Relaxed structures from a DFT study of the etch step *Mo + *F → MoF(g) (the Mo is an adatom, and takes F from the terrace) on Mo(110) with 0.9 F per nm² on its terrace

They can include metastable forms and reference structures, such as a clean host or a free molecule. Learned potentials proposed many of the starting structures, and made any amorphous part.

A slab (1 F and 65 Mo atoms), relaxed in r2SCAN+rVV10 with the first 32 atoms held:
66
Lattice="10.8912 0 0 -3.6304 10.2683 0 0 0 20" pbc="T T F"
Mo 0.908 1.284 6
Mo 3.63 1.284 6
Mo 6.353 1.284 6
Mo 9.076 1.284 6
Mo 0 3.851 6
Mo 2.723 3.851 6
Mo 5.446 3.851 6
Mo 8.168 3.851 6
Mo -0.908 6.418 6
Mo 1.815 6.418 6
Mo 4.538 6.418 6
Mo 7.261 6.418 6
Mo -1.815 8.985 6
Mo 0.908 8.985 6
Mo 3.63 8.985 6
Mo 6.353 8.985 6
Mo 0 0 8.223
Mo 2.723 0 8.223
Mo 5.446 0 8.223
Mo 8.168 0 8.223
Mo -0.908 2.567 8.223
Mo 1.815 2.567 8.223
Mo 4.538 2.567 8.223
Mo 7.261 2.567 8.223
Mo -1.815 5.134 8.223
Mo 0.908 5.134 8.223
Mo 3.63 5.134 8.223
Mo 6.353 5.134 8.223
Mo -2.723 7.701 8.223
Mo 0 7.701 8.223
Mo 2.723 7.701 8.223
Mo 5.446 7.701 8.223
Mo 2.702 3.828 10.412
Mo 4.538 6.416 10.419
Mo 6.374 9.013 10.422
Mo 0.909 1.288 10.459
Mo 3.645 1.274 10.471
Mo 6.354 1.284 10.475
Mo 9.068 1.295 10.457
Mo 5.441 3.834 10.468
Mo -0.009 3.855 10.461
Mo 8.168 3.854 10.454
Mo -0.905 6.419 10.455
Mo 1.808 6.407 10.453
Mo 7.271 6.423 10.452
Mo -1.801 8.981 10.462
Mo 0.926 8.971 10.459
Mo 3.634 8.99 10.454
Mo 1.844 2.567 12.563
Mo 4.478 2.577 12.61
Mo 7.296 2.564 12.643
Mo 9.947 2.57 12.588
Mo 0.885 5.143 12.597
Mo 3.627 5.129 12.598
Mo 9.062 5.136 12.601
Mo -2.683 7.666 12.603
Mo 0.023 7.709 12.599
Mo 5.456 7.706 12.602
Mo 1.851 10.224 12.638
Mo 4.585 10.232 12.598
Mo -0.924 10.252 12.578
Mo 7.259 10.262 12.563
Mo 6.362 5.162 12.664
Mo 2.738 7.709 12.68
F 5.772 1.715 14.088
Mo 4.564 6.397 14.393

A slab (1 F and 65 Mo atoms), relaxed in r2SCAN+rVV10 with the first 32 atoms held:
66
Lattice="10.8912 0 0 -3.6304 10.2683 0 0 0 20" pbc="T T F"
Mo 0.908 1.284 6
Mo 3.63 1.284 6
Mo 6.353 1.284 6
Mo 9.076 1.284 6
Mo 0 3.851 6
Mo 2.723 3.851 6
Mo 5.446 3.851 6
Mo 8.168 3.851 6
Mo -0.908 6.418 6
Mo 1.815 6.418 6
Mo 4.538 6.418 6
Mo 7.261 6.418 6
Mo -1.815 8.985 6
Mo 0.908 8.985 6
Mo 3.63 8.985 6
Mo 6.353 8.985 6
Mo 0 0 8.223
Mo 2.723 0 8.223
Mo 5.446 0 8.223
Mo 8.168 0 8.223
Mo -0.908 2.567 8.223
Mo 1.815 2.567 8.223
Mo 4.538 2.567 8.223
Mo 7.261 2.567 8.223
Mo -1.815 5.134 8.223
Mo 0.908 5.134 8.223
Mo 3.63 5.134 8.223
Mo 6.353 5.134 8.223
Mo -2.723 7.701 8.223
Mo 0 7.701 8.223
Mo 2.723 7.701 8.223
Mo 5.446 7.701 8.223
Mo 3.616 1.256 10.412
Mo 5.444 3.851 10.419
Mo 7.281 6.447 10.422
Mo 0.893 1.294 10.471
Mo 6.346 1.274 10.453
Mo 9.057 1.297 10.459
Mo 2.708 3.841 10.468
Mo 0 3.851 10.475
Mo 8.172 3.856 10.454
Mo -0.894 6.413 10.458
Mo 1.818 6.419 10.454
Mo 4.54 6.43 10.452
Mo -1.812 8.988 10.459
Mo 0.915 8.978 10.46
Mo 3.632 8.988 10.456
Mo 6.344 8.997 10.461
Mo 2.713 0.028 12.563
Mo 8.168 0.024 12.599
Mo 1.846 2.514 12.61
Mo 4.535 2.562 12.597
Mo 9.93 2.586 12.637
Mo 6.354 5.147 12.602
Mo 0.893 5.167 12.643
Mo 9.026 5.166 12.598
Mo 0.015 7.668 12.588
Mo 2.728 7.691 12.601
Mo 5.4 7.728 12.604
Mo 8.163 7.699 12.563
Mo 1.831 10.249 12.597
Mo 7.252 10.247 12.578
Mo 7.261 2.585 12.679
Mo 3.654 5.153 12.664
F 0.603 3.447 14.087
Mo 5.407 3.876 14.392

A slab (1 F and 65 Mo atoms), relaxed in r2SCAN+rVV10 with the first 32 atoms held:
66
Lattice="10.8912 0 0 -3.6304 10.2683 0 0 0 20" pbc="T T F"
Mo 0.908 1.284 6
Mo 3.63 1.284 6
Mo 6.353 1.284 6
Mo 9.076 1.284 6
Mo 0 3.851 6
Mo 2.723 3.851 6
Mo 5.446 3.851 6
Mo 8.168 3.851 6
Mo -0.908 6.418 6
Mo 1.815 6.418 6
Mo 4.538 6.418 6
Mo 7.261 6.418 6
Mo -1.815 8.985 6
Mo 0.908 8.985 6
Mo 3.63 8.985 6
Mo 6.353 8.985 6
Mo 0 0 8.223
Mo 2.723 0 8.223
Mo 5.446 0 8.223
Mo 8.168 0 8.223
Mo -0.908 2.567 8.223
Mo 1.815 2.567 8.223
Mo 4.538 2.567 8.223
Mo 7.261 2.567 8.223
Mo -1.815 5.134 8.223
Mo 0.908 5.134 8.223
Mo 3.63 5.134 8.223
Mo 6.353 5.134 8.223
Mo -2.723 7.701 8.223
Mo 0 7.701 8.223
Mo 2.723 7.701 8.223
Mo 5.446 7.701 8.223
Mo -0.023 3.825 10.424
Mo 2.72 3.838 10.45
Mo 1.817 6.42 10.425
Mo 4.546 6.431 10.445
Mo 3.648 9.013 10.427
Mo 6.357 8.988 10.44
Mo 0.911 1.276 10.458
Mo 3.632 1.279 10.454
Mo 6.346 1.291 10.461
Mo 9.076 1.284 10.462
Mo 8.165 3.845 10.453
Mo 5.444 3.854 10.456
Mo -0.912 6.411 10.478
Mo 7.27 6.417 10.466
Mo -1.806 8.971 10.471
Mo 0.917 8.989 10.454
Mo 5.415 0.008 12.603
Mo 1.849 2.547 12.602
Mo -0.907 2.614 12.564
Mo 4.551 2.565 12.603
Mo 7.258 2.575 12.589
Mo -1.787 5.117 12.643
Mo 0.951 5.098 12.6
Mo 6.333 5.124 12.586
Mo 2.714 7.703 12.603
Mo 5.484 7.668 12.601
Mo 8.101 7.753 12.618
Mo -3.614 10.25 12.582
Mo -0.897 10.261 12.588
Mo 4.537 10.253 12.555
Mo 3.654 5.129 12.681
Mo 0.054 7.68 12.731
F -1.608 6.849 14.114
Mo 1.955 6.325 14.395

A slab (1 F and 65 Mo atoms), relaxed in r2SCAN+rVV10 with the first 32 atoms held:
66
Lattice="10.8912 0 0 -3.6304 10.2683 0 0 0 22.5" pbc="T T F"
Mo 0.908 1.284 6
Mo 3.63 1.284 6
Mo 6.353 1.284 6
Mo 9.076 1.284 6
Mo 0 3.851 6
Mo 2.723 3.851 6
Mo 5.446 3.851 6
Mo 8.168 3.851 6
Mo -0.908 6.418 6
Mo 1.815 6.418 6
Mo 4.538 6.418 6
Mo 7.261 6.418 6
Mo -1.815 8.985 6
Mo 0.908 8.985 6
Mo 3.63 8.985 6
Mo 6.353 8.985 6
Mo 0 0 8.223
Mo 2.723 0 8.223
Mo 5.446 0 8.223
Mo 8.168 0 8.223
Mo -0.908 2.567 8.223
Mo 1.815 2.567 8.223
Mo 4.538 2.567 8.223
Mo 7.261 2.567 8.223
Mo -1.815 5.134 8.223
Mo 0.908 5.134 8.223
Mo 3.63 5.134 8.223
Mo 6.353 5.134 8.223
Mo -2.723 7.701 8.223
Mo 0 7.701 8.223
Mo 2.723 7.701 8.223
Mo 5.446 7.701 8.223
Mo 2.702 3.828 10.412
Mo 4.538 6.416 10.419
Mo 6.374 9.013 10.422
Mo 0.909 1.288 10.459
Mo 3.645 1.274 10.471
Mo 6.354 1.284 10.475
Mo 9.068 1.295 10.457
Mo 5.441 3.834 10.468
Mo -0.009 3.855 10.461
Mo 8.168 3.854 10.454
Mo -0.905 6.419 10.455
Mo 1.808 6.407 10.453
Mo 7.271 6.423 10.452
Mo -1.801 8.981 10.462
Mo 0.926 8.971 10.459
Mo 3.634 8.99 10.454
Mo 1.844 2.567 12.563
Mo 4.478 2.577 12.61
Mo 7.296 2.564 12.643
Mo 9.947 2.57 12.588
Mo 0.885 5.143 12.597
Mo 3.627 5.129 12.598
Mo 9.062 5.136 12.601
Mo -2.683 7.666 12.604
Mo 0.023 7.709 12.599
Mo 5.456 7.706 12.602
Mo 1.85 10.224 12.638
Mo 4.585 10.232 12.598
Mo -0.924 10.252 12.579
Mo 7.259 10.262 12.563
Mo 6.362 5.162 12.664
Mo 2.738 7.708 12.68
F 5.772 1.716 14.088
Mo 4.564 6.397 14.393

A molecule (1 F and 1 Mo atoms, net moment 5 μB), relaxed in r2SCAN+rVV10:
2
pbc="F F F"
Mo -0.749 0.511 -0.267
F 0.749 -0.511 0.267

A slab (1 F and 65 Mo atoms), relaxed in r2SCAN+rVV10 with the first 32 atoms held:
66
Lattice="10.8912 0 0 -3.6304 10.2683 0 0 0 22.5" pbc="T T F"
Mo 0.908 1.284 6
Mo 3.63 1.284 6
Mo 6.353 1.284 6
Mo 9.076 1.284 6
Mo 0 3.851 6
Mo 2.723 3.851 6
Mo 5.446 3.851 6
Mo 8.168 3.851 6
Mo -0.908 6.418 6
Mo 1.815 6.418 6
Mo 4.538 6.418 6
Mo 7.261 6.418 6
Mo -1.815 8.985 6
Mo 0.908 8.985 6
Mo 3.63 8.985 6
Mo 6.353 8.985 6
Mo 0 0 8.223
Mo 2.723 0 8.223
Mo 5.446 0 8.223
Mo 8.168 0 8.223
Mo -0.908 2.567 8.223
Mo 1.815 2.567 8.223
Mo 4.538 2.567 8.223
Mo 7.261 2.567 8.223
Mo -1.815 5.134 8.223
Mo 0.908 5.134 8.223
Mo 3.63 5.134 8.223
Mo 6.353 5.134 8.223
Mo -2.723 7.701 8.223
Mo 0 7.701 8.223
Mo 2.723 7.701 8.223
Mo 5.446 7.701 8.223
Mo 0.887 1.255 10.43
Mo 2.723 3.851 10.433
Mo 4.559 6.447 10.43
Mo 3.626 1.273 10.45
Mo 6.341 1.292 10.464
Mo 9.064 1.287 10.459
Mo -0.009 3.843 10.45
Mo 5.454 3.858 10.45
Mo 8.168 3.851 10.452
Mo -0.895 6.409 10.464
Mo 1.82 6.428 10.45
Mo 7.273 6.414 10.459
Mo -1.808 8.975 10.459
Mo 0.908 8.985 10.452
Mo 3.623 8.995 10.459
Mo 6.353 8.985 10.461
Mo 0.001 0.002 12.562
Mo 5.442 0.014 12.596
Mo 8.164 0.003 12.588
Mo 1.785 2.525 12.583
Mo 7.247 2.566 12.596
Mo 9.949 2.588 12.601
Mo -1.801 5.135 12.596
Mo 6.388 5.113 12.601
Mo 3.66 5.176 12.583
Mo -2.719 7.698 12.588
Mo 0.004 7.687 12.596
Mo 2.692 7.727 12.601
Mo 5.444 7.699 12.562
Mo -0.876 10.243 12.601
Mo 4.483 2.606 12.7
Mo 0.963 5.095 12.7
Mo 2.724 3.85 14.438
F 2.727 3.851 16.322

A slab (1 F and 65 Mo atoms), relaxed in r2SCAN+rVV10 with the first 32 atoms held:
66
Lattice="10.8912 0 0 -3.6304 10.2683 0 0 0 22.5" pbc="T T F"
Mo 0.908 1.284 6
Mo 3.63 1.284 6
Mo 6.353 1.284 6
Mo 9.076 1.284 6
Mo 0 3.851 6
Mo 2.723 3.851 6
Mo 5.446 3.851 6
Mo 8.168 3.851 6
Mo -0.908 6.418 6
Mo 1.815 6.418 6
Mo 4.538 6.418 6
Mo 7.261 6.418 6
Mo -1.815 8.985 6
Mo 0.908 8.985 6
Mo 3.63 8.985 6
Mo 6.353 8.985 6
Mo 0 0 8.223
Mo 2.723 0 8.223
Mo 5.446 0 8.223
Mo 8.168 0 8.223
Mo -0.908 2.567 8.223
Mo 1.815 2.567 8.223
Mo 4.538 2.567 8.223
Mo 7.261 2.567 8.223
Mo -1.815 5.134 8.223
Mo 0.908 5.134 8.223
Mo 3.63 5.134 8.223
Mo 6.353 5.134 8.223
Mo -2.723 7.701 8.223
Mo 0 7.701 8.223
Mo 2.723 7.701 8.223
Mo 5.446 7.701 8.223
Mo 0.899 1.257 10.421
Mo 2.713 3.858 10.438
Mo 4.56 6.435 10.421
Mo -1.813 8.978 10.45
Mo 3.628 1.276 10.455
Mo 6.349 1.287 10.455
Mo 9.071 1.292 10.464
Mo 0 3.844 10.462
Mo 5.452 3.855 10.455
Mo 8.166 3.856 10.453
Mo -0.896 6.409 10.463
Mo 1.822 6.419 10.462
Mo 7.267 6.418 10.451
Mo 0.902 8.986 10.454
Mo 3.621 8.987 10.463
Mo 6.352 8.986 10.46
Mo 0.012 0.012 12.562
Mo 5.448 0.02 12.601
Mo 8.167 0.001 12.586
Mo 4.568 2.546 12.647
Mo 1.826 2.561 12.607
Mo 7.243 2.558 12.601
Mo 9.957 2.569 12.585
Mo 3.641 5.125 12.607
Mo 6.368 5.11 12.607
Mo 9.034 5.139 12.585
Mo -2.722 7.701 12.584
Mo -0.019 7.739 12.586
Mo 2.712 7.725 12.585
Mo 5.438 7.686 12.562
Mo -0.881 10.262 12.606
Mo 0.863 5.167 12.776
Mo 2.461 4.036 14.394
F 0.844 5.18 14.97

A slab (1 F and 65 Mo atoms), relaxed in r2SCAN+rVV10 with the first 32 atoms held:
66
Lattice="10.8912 0 0 -3.6304 10.2683 0 0 0 22.5" pbc="T T F"
Mo 0.908 1.284 6
Mo 3.63 1.284 6
Mo 6.353 1.284 6
Mo 9.076 1.284 6
Mo 0 3.851 6
Mo 2.723 3.851 6
Mo 5.446 3.851 6
Mo 8.168 3.851 6
Mo -0.908 6.418 6
Mo 1.815 6.418 6
Mo 4.538 6.418 6
Mo 7.261 6.418 6
Mo -1.815 8.985 6
Mo 0.908 8.985 6
Mo 3.63 8.985 6
Mo 6.353 8.985 6
Mo 0 0 8.223
Mo 2.723 0 8.223
Mo 5.446 0 8.223
Mo 8.168 0 8.223
Mo -0.908 2.567 8.223
Mo 1.815 2.567 8.223
Mo 4.538 2.567 8.223
Mo 7.261 2.567 8.223
Mo -1.815 5.134 8.223
Mo 0.908 5.134 8.223
Mo 3.63 5.134 8.223
Mo 6.353 5.134 8.223
Mo -2.723 7.701 8.223
Mo 0 7.701 8.223
Mo 2.723 7.701 8.223
Mo 5.446 7.701 8.223
Mo 0.88 1.256 10.413
Mo 3.609 1.269 10.45
Mo 6.357 1.277 10.447
Mo 9.07 1.286 10.449
Mo 8.175 3.848 10.448
Mo 2.756 3.859 10.432
Mo 5.451 3.88 10.433
Mo -0.001 3.858 10.456
Mo -0.903 6.422 10.451
Mo 1.829 6.409 10.474
Mo 4.536 6.433 10.458
Mo 7.268 6.421 10.459
Mo -1.811 8.977 10.455
Mo 0.905 8.985 10.462
Mo 3.623 8.986 10.46
Mo 6.345 8.974 10.465
Mo 0.004 0.016 12.566
Mo 2.738 0.035 12.631
Mo 8.16 0.006 12.595
Mo 1.772 2.543 12.587
Mo 4.638 2.536 12.614
Mo 7.324 2.555 12.611
Mo 9.943 2.58 12.609
Mo -1.796 5.142 12.594
Mo 0.865 5.137 12.591
Mo 6.36 5.132 12.556
Mo -2.707 7.715 12.58
Mo 0.002 7.705 12.6
Mo 2.706 7.725 12.591
Mo 5.438 7.701 12.576
Mo 1.834 10.261 12.626
Mo 3.628 5.102 12.737
Mo 3.206 3.106 14.424
F 3.432 5.078 14.91
